Relaxed structures: amorphous Si81Sc19 oxynitride with 9% N

A learned potential made each cell by melting and quenching, and set its density. DFT then relaxed only the atoms.

A cell of the glass (N5O46Sc5Si23), relaxed in r2SCAN:
79
Lattice="10.37 0 0 0 10.37 0 0 0 10.37" pbc="T T T"
O 3.069 1.458 0.345
O 3.209 6.017 0.343
Sc 7.814 9.237 0.273
Si 1.55 0.879 0.587
Si 3.59 2.964 0.603
N 0.786 4.696 0.609
Si 1.62 6.227 0.584
Si 0.702 8.405 0.818
O 9.561 8.893 0.929
O 1.699 9.686 0.853
O 5.177 2.942 1.03
O 6.717 7.773 1.025
O 6.847 0.458 1.325
N 0.88 1.832 1.846
Si 1.153 3.575 1.845
O 6.501 5.169 1.791
O 2.794 3.627 1.858
N 1.382 7.282 1.91
Si 5.901 3.766 2.298
O 8.897 1.164 2.745
Sc 5.95 7.062 2.727
O 4.084 7.53 2.746
Si 7.285 1.053 2.785
O 6.903 2.643 2.864
O 0.089 3.684 3.11
Si 2.545 7.312 3.128
Si 10.153 2.048 3.176
O 4.937 4.192 3.532
O 2.348 5.779 3.683
N 6.731 0.136 4.131
O 7.126 7.816 4.052
O 4.454 1.748 4.292
O 2.112 8.365 4.285
Si 4.409 3.297 4.788
Si 7.647 9.119 4.826
O 9.226 9.437 4.752
O 10.093 1.865 4.863
Si 5.271 0.494 4.95
O 4.335 9.568 5.053
O 2.935 3.798 5.227
Si 2.588 5.386 5.207
Si 2.793 9.237 5.462
O 1.89 0.145 5.715
O 3.893 6.241 5.727
O 7.734 2.428 6.008
Si 9.309 2.646 6.094
O 5.384 3.512 6.063
O 9.629 4.19 6.142
O 1.297 5.787 6.079
Sc 0.012 10.29 6.076
O 5.632 0.955 6.477
N 7.437 8.881 6.558
Si 6.308 2.407 6.801
O 2.837 8.356 6.835
Si 10.337 5.442 6.897
O 9.262 6.65 6.939
Si 3.811 7.107 7.108
O 9.826 1.707 7.367
Si 8.768 8.115 7.419
O 5.207 7.72 7.642
O 9.979 9.119 7.618
Si 6.408 8.741 7.911
O 3.223 6.044 8.161
O 6.443 2.6 8.373
O 0.377 4.909 8.355
O 7.703 7.943 8.774
Si 9.655 1.583 9.041
O 6.062 9.877 9.018
Si 3.904 5.312 9.421
O 5.477 5.43 9.378
O 8.385 0.695 9.472
O 0.71 1.056 9.569
O 9.396 3.053 9.646
O 3.465 3.739 9.564
Si 9.975 4.571 9.742
Sc 6.431 1.3 9.792
O 0.908 7.318 9.931
O 8.756 5.539 9.969
Sc 6.99 6.115 10.324

A cell of the glass (N4O47Sc6Si22), relaxed in r2SCAN:
79
Lattice="10.3548 0 0 0 10.3548 0 0 0 10.3548" pbc="T T T"
Si 2.466 0.731 0.017
O 0.061 5.601 0.014
O 8.284 7.142 0.097
O 0.872 0.479 0.211
Sc 6.471 7.715 0.238
O 3.727 7.444 0.339
O 0.347 8.181 0.344
O 4.414 4.663 0.364
O 7.483 1.572 0.872
Si 9.998 4.292 0.867
Si 7.672 10.317 0.993
Si 0.286 9.586 1.1
Sc 3.656 3.043 1.387
O 3.037 0.818 1.603
O 0.983 3.674 1.64
O 9.158 9.978 1.585
Sc 4.093 6.134 1.696
N 6.455 9.419 1.695
O 6.04 6.535 1.999
O 9.026 4.604 2.126
O 1.353 9.319 2.317
O 5.059 2.46 2.539
O 3.038 4.681 2.647
Si 2.743 10.004 2.744
O 3.999 8.984 2.892
Si 1.564 4.194 3.116
Si 5.642 9.25 3.134
O 7.448 1.988 3.51
O 10.167 1.449 3.628
Si 6.494 6.456 3.609
Si 9.238 5.006 3.694
Si 5.854 1.93 3.804
N 0.603 5.402 3.853
O 8.072 6.112 3.93
O 5.61 0.266 4.092
O 2.434 0.418 4.129
O 1.847 2.884 4.056
O 6.193 8.018 4.074
Si 8.812 2.059 4.34
O 5.5 5.388 4.276
Si 1.223 1.445 4.475
O 9.045 3.654 4.621
O 5.355 2.477 5.246
Si 1.363 5.981 5.352
O 2.27 7.384 5.43
O 8.639 1.06 5.617
O 2.487 4.887 5.767
Sc 4.479 4.58 5.863
O 0.805 1.018 5.998
O 9.93 8.941 6.094
Sc 5.139 0.477 6.235
O 10.35 6.312 6.16
O 4.387 8.977 6.257
Si 9.797 0.179 6.394
Si 3.455 7.669 6.515
O 4.636 6.522 6.554
O 7.917 7.346 6.81
Si 9.51 7.523 6.863
O 3.795 1.407 7.318
O 6.724 10.073 7.28
Sc 6.11 7.751 7.363
O 9.342 0.222 7.939
N 4.685 3.918 8.07
O 2.911 7.754 8.063
Si 7.774 0.29 8.373
Si 3.828 2.544 8.406
O 9.996 7.433 8.4
O 7.507 1.864 8.663
O 5.283 8.618 9.039
O 5.961 6.203 9.072
Si 5.451 4.713 9.388
Si 3.709 8.358 9.357
O 3.048 9.79 9.666
N 3.063 2.215 9.837
O 7.659 9.785 9.764
O 6.697 3.865 10.037
Si 9.793 7.07 9.955
Si 7.747 2.665 10.059
O 9.262 3.234 10.248

A cell of the glass (N5O46Sc5Si23), relaxed in r2SCAN:
79
Lattice="10.37 0 0 0 10.37 0 0 0 10.37" pbc="T T T"
O 2.35 0.778 0.648
Si 1.482 7.504 0.601
Sc 3.576 2.347 0.727
O 4.34 4.45 0.722
Si 0.476 3.3 1.07
O 8.739 6.923 1.235
O 9.989 1.927 1.365
O 5.938 7.656 1.416
O 2.438 8.61 1.354
O 1.952 3.294 1.63
O 9.81 4.43 1.651
O 8.718 9.94 1.657
O 0.797 6.722 1.838
Si 2.159 10.179 1.847
Si 9.785 5.95 2.112
Si 9.72 0.645 2.306
N 4.724 2.169 2.547
Sc 4.344 8.218 2.515
Sc 7.484 8.738 2.453
Sc 5.056 4.163 2.617
O 0.767 10.272 2.636
O 7.012 4.401 2.815
O 5.852 9.838 2.844
O 3.618 6.288 2.881
O 3.414 10.13 2.921
Si 4.802 0.684 3.299
N 9.295 5.876 3.727
O 9.051 0.989 3.765
Si 8.046 4.687 4.003
O 8.116 8.104 4.395
Si 3.825 6.341 4.477
O 4.895 7.611 4.481
O 4.532 4.848 4.792
O 4.817 0.509 4.933
Si 9.39 7.163 4.863
O 0.434 7.965 4.891
N 8.617 3.398 4.955
O 7.042 5.493 5.098
Si 9.196 1.776 5.153
O 2.586 6.619 5.477
O 2.8 9.185 5.644
O 0.256 1.402 5.798
Sc 6.515 7.541 5.752
Si 1.755 7.978 5.871
Si 5.728 4.92 5.954
Si 3.771 0.076 6.088
O 2.761 1.302 6.249
O 9.117 6.556 6.382
O 8.167 1.59 6.467
Si 7.807 3.186 6.484
O 6.195 3.477 6.497
O 5.45 6.185 6.848
Si 1.348 1.364 6.999
O 6.961 8.815 7.018
O 1.156 8.045 7.381
O 8.519 4.18 7.547
O 4.507 10.154 7.48
Si 9.442 5.52 7.626
O 1.419 2.754 7.744
O 0.655 5.193 7.663
O 1.154 0.149 8.086
O 9.236 9.443 8.081
Si 7.637 9.362 8.344
Si 0.415 9.097 8.397
Si 1.451 4.101 8.577
O 6.807 0.311 8.774
Si 5.169 0.177 8.932
O 3.008 4.542 8.873
O 9.064 6.175 9.043
O 4.583 1.477 9.599
O 5.058 6.481 9.618
N 7.496 8.207 9.652
O 4.98 9.135 9.812
O 0.563 3.76 9.872
N 0.251 8.214 9.936
Si 3.787 5.499 9.983
Si 8.985 7.437 10.043
Si 5.869 7.808 10.141
O 2.562 6.53 10.305

A cell of the glass (N5O46Sc5Si23), relaxed in r2SCAN:
79
Lattice="10.37 0 0 0 10.37 0 0 0 10.37" pbc="T T T"
O 7.993 9.662 0.177
Si 7.744 3.938 0.331
Si 9.557 9.375 0.34
O 2.406 3.25 0.532
Sc 6.23 0.155 0.627
Si 8.844 6.674 0.578
O 6.204 4.434 0.738
O 4.231 6.25 0.728
O 8.345 2.486 0.784
O 8.78 5.061 0.881
O 4.508 9.694 0.93
O 10.097 0.348 1.069
O 7.399 7.227 1.084
N 9.96 7.859 1.214
Si 1.262 7.438 1.405
O 2.467 0.871 1.595
Si 9.402 1.641 1.734
Si 5.158 5.308 1.691
O 2.156 8.708 1.731
Si 1.903 2.344 1.799
O 0.303 2.586 1.95
Si 3.28 9.867 1.953
O 6.169 1.527 2.097
O 4.339 4.258 2.586
O 1.474 6.33 2.583
Si 7.029 7.33 2.685
O 5.842 6.232 2.812
O 8.568 1.214 3.071
O 2.364 2.84 3.256
O 6.547 8.735 3.264
Si 7.046 1.743 3.398
O 8.326 6.732 3.471
O 3.754 9.807 3.5
Si 3.472 3.804 3.864
O 7.33 3.222 4.079
Si 1.456 6.048 4.172
O 2.679 5.051 4.568
O 0 5.381 4.569
Sc 5.222 9.356 4.626
O 6.169 1.053 4.66
Si 8.975 6.222 4.843
O 4.35 2.993 4.951
O 1.543 7.415 5.057
Si 7.65 3.673 5.627
O 7.933 5.261 5.618
Si 5.362 2.03 5.775
O 9.381 7.496 5.755
O 4.907 8.043 6.111
Si 0.517 7.887 6.231
O 8.935 2.945 6.334
O 2.137 1.981 6.393
O 0.59 9.454 6.597
N 6.374 3.114 6.657
N 4.644 0.808 6.81
O 7.299 0.317 7.026
Sc 0.504 2.818 6.966
Si 3.12 1.315 7.481
O 0.865 7.042 7.581
Si 5.071 7.623 7.654
Si 5.931 0.113 7.858
O 5.847 6.192 7.891
O 10.091 1.199 8.014
Sc 8.001 1.865 7.967
Si 0.64 10.196 8.064
O 2.228 0.22 8.29
Sc 5.71 4.351 8.337
O 5.715 8.971 8.369
O 1.191 3.713 8.539
O 3.583 2.485 8.578
O 3.726 7.416 8.59
O 6.209 1.104 9.138
O 7.537 3.746 9.092
O 3.535 4.879 9.121
Si 0.419 7.381 9.101
Si 2.568 3.546 9.327
N 0.119 9.097 9.257
O 9.315 6.681 9.377
Si 3.284 6.414 9.768
N 1.663 6.786 10.2

A cell of the glass (N4O47Sc6Si22), relaxed in r2SCAN:
79
Lattice="10.3548 0 0 0 10.3548 0 0 0 10.3548" pbc="T T T"
Si 7.268 8.801 0.017
Si 8.761 3.016 0.104
O 4.59 2.376 0.393
O 7.276 2.368 0.379
Si 2.67 5.497 0.527
Sc 4.413 9.1 0.526
N 6.309 10.067 0.596
O 1.077 5.486 0.735
O 8.041 7.892 1.144
Si 9.992 4.847 1.211
Si 6.938 1.054 1.332
N 9.779 3.096 1.548
O 3.505 0.443 1.803
Si 4.321 1.839 1.903
O 3.357 5.359 1.957
O 8.348 0.806 2.055
O 9.45 5.889 2.326
O 4.25 8.475 2.389
O 5.845 1.547 2.522
Si 8.625 7.292 2.523
Si 9.522 1.782 2.631
O 0.337 0.682 2.807
O 3.668 2.932 2.845
O 9.665 8.413 3.08
Si 3.433 9.647 3.096
Si 3.821 4.511 3.242
O 1.916 9.086 3.223
O 5.436 4.85 3.377
O 7.397 6.778 3.527
Si 0.401 9.554 3.493
O 8.926 2.3 4.038
Si 6.599 5.57 4.24
O 4.019 0.143 4.323
O 2.825 4.754 4.443
O 6.662 9.495 4.595
Sc 5.758 0.875 4.79
O 7.67 4.476 4.872
O 0.208 9.771 5.054
Si 8.833 3.294 5.301
O 10.291 3.784 5.735
O 5.776 5.876 5.658
O 5.099 2.695 5.846
Sc 1.82 4.907 6.083
Si 6.584 9.019 6.132
O 7.898 2.554 6.433
O 5.133 8.289 6.417
O 3.147 6.37 6.512
Si 4.676 6.762 6.605
Si 0.462 9.893 6.615
O 7.744 8.026 6.705
O 6.611 0.158 6.817
Sc 6.529 4.097 6.805
O 2.578 3.225 6.908
O 1.998 9.972 7.035
O 9.992 0.872 7.078
Si 4.04 2.535 7.058
O 10.2 8.599 7.315
O 4.001 1.037 7.592
O 7.95 4.81 7.791
Sc 8.155 0.887 7.932
Sc 0.6 2.611 7.883
O 5.22 6.187 8.047
Si 8.792 8.184 7.973
O 0.336 4.672 8.124
Si 2.733 0.296 8.334
O 4.941 3.355 8.255
Si 9.251 5.239 8.643
O 9.172 6.839 8.742
O 1.774 1.465 8.906
N 8.159 9.329 9.039
O 9.242 2.238 9.12
O 3.268 9.609 9.403
Si 5.09 6.399 9.634
Si 4.541 3.683 9.816
O 3.021 4.243 9.893
O 5.935 7.714 10.056
N 8.946 4.689 10.231
O 3.552 6.742 10.18
O 5.5 4.94 10.251

A cell of the glass (N5O46Sc5Si23), relaxed in r2SCAN:
79
Lattice="10.37 0 0 0 10.37 0 0 0 10.37" pbc="T T T"
O 7.801 6.273 0.135
Si 7.116 1.409 0.213
O 8.02 0.149 0.6
O 10.299 9.609 1.132
N 4.502 4.889 1.262
O 10.043 6.659 1.363
O 6.71 2.144 1.573
Si 8.484 6.727 1.59
Si 4.19 9.183 1.673
Si 8.812 9.7 1.748
O 4.666 7.669 1.926
Sc 1.051 7.942 1.9
O 8.058 8.277 1.935
O 2.645 9.671 1.86
O 2.367 6.545 2.11
Si 3.899 6.241 2.222
N 5.03 10.31 2.516
Si 4.765 4.024 2.742
O 3.849 2.716 2.786
O 7.978 5.797 2.846
Sc 2.843 1.094 3.049
Si 7.22 2.506 3.065
O 8.918 0.098 3.16
O 0.926 1.443 3.188
O 8.821 2.622 3.224
O 6.285 3.792 3.333
N 4.344 5.43 3.669
Si 9.789 1.363 3.763
O 0.529 8.362 3.801
Si 5.524 0.343 4.011
O 6.703 1.413 4.178
Si 7.991 5.793 4.47
O 4.099 0.958 4.877
O 6.577 6.414 4.996
O 9.328 6.529 4.958
Si 5.032 5.903 5.123
Si 0.065 7.691 5.148
O 8.138 4.372 5.349
O 5.693 9.663 5.315
O 9.815 1.319 5.378
O 4.123 7.077 5.771
O 2.882 9.301 5.786
O 1.394 7.083 5.956
Si 4.249 10.104 5.987
O 5.001 4.704 6.227
O 9.72 8.67 6.232
Si 2.79 7.753 6.34
Si 8.062 4.05 6.91
Sc 0.166 1.379 7.169
O 6.739 3.061 7.202
O 1.786 2.372 7.348
Si 5.273 3.813 7.514
Sc 6.688 0.808 7.619
O 4.292 2.554 7.635
O 9.244 3.089 7.556
O 4.712 10.258 7.564
Si 9.361 8.885 7.785
O 8.049 9.871 7.812
O 7.908 5.36 7.853
O 3.021 8.009 7.912
O 0.189 9.903 8.289
Si 2.878 2.441 8.527
O 9.255 7.458 8.613
O 5.289 4.607 8.92
Si 8.693 6.004 9.173
Si 4.41 0.207 9.256
Si 9.434 3.106 9.269
N 2.946 0.977 9.424
N 5.91 0.904 9.514
O 0.161 1.969 9.489
O 2.921 3.773 9.497
O 9.664 4.694 9.548
Si 3.064 7.856 9.495
O 7.988 2.521 9.732
O 3.558 6.379 9.779
Si 4.064 4.844 10.003
Sc 1.059 0.021 10.059
O 1.728 8.374 10.148
O 4.25 9.071 10.118
